Relaxed crystal structures

La4IrTe3 (Cmmm), relaxed in r2SCAN+rVV10:
{"group": "Cmmm", "cell": {"a": 9.236, "b": 12.893, "c": 4.361}, "sites": [["La", "4g", 0.2928, 0, 0], ["La", "4j", 0, 0.261, 0.5], ["Ir", "2c", 0.5, 0, 0.5], ["Te", "2d", 0, 0, 0.5], ["Te", "4e", 0.25, 0.25, 0]]}

La5Te4I (R-3m), relaxed in r2SCAN+rVV10:
{"group": "R-3m", "cell": {"a": 4.562, "c": 56.089}, "sites": [["La", "3a", 0, 0, 0], ["La", "6c", 0, 0, 0.2013], ["La", "6c", 0, 0, 0.4003], ["Te", "6c", 0, 0, 0.0999], ["Te", "6c", 0, 0, 0.2999], ["I", "3b", 0, 0, 0.5]]}

La5Te4I (I4/m), relaxed in r2SCAN+rVV10:
{"group": "I4/m", "cell": {"a": 10.215, "c": 6.466}, "sites": [["I", "2a", 0, 0, 0], ["La", "2b", 0, 0, 0.5], ["La", "8h", 0.3108, 0.0995, 0], ["Te", "8h", 0.203, 0.3953, 0]]}

CaLa3Te4 (Cmmm), relaxed in r2SCAN+rVV10:
{"group": "Cmmm", "cell": {"a": 9.126, "b": 12.865, "c": 4.531}, "sites": [["Ca", "2a", 0, 0, 0], ["La", "2b", 0.5, 0, 0], ["La", "4f", 0.25, 0.25, 0.5], ["Te", "4h", 0.2422, 0, 0.5], ["Te", "4i", 0, 0.2456, 0]]}

La5Te4I (R-3m), relaxed in r2SCAN:
{"group": "R-3m", "cell": {"a": 4.585, "c": 56.399}, "sites": [["La", "3a", 0, 0, 0], ["La", "6c", 0, 0, 0.2015], ["La", "6c", 0, 0, 0.4003], ["Te", "6c", 0, 0, 0.0998], ["Te", "6c", 0, 0, 0.3], ["I", "3b", 0, 0, 0.5]]}
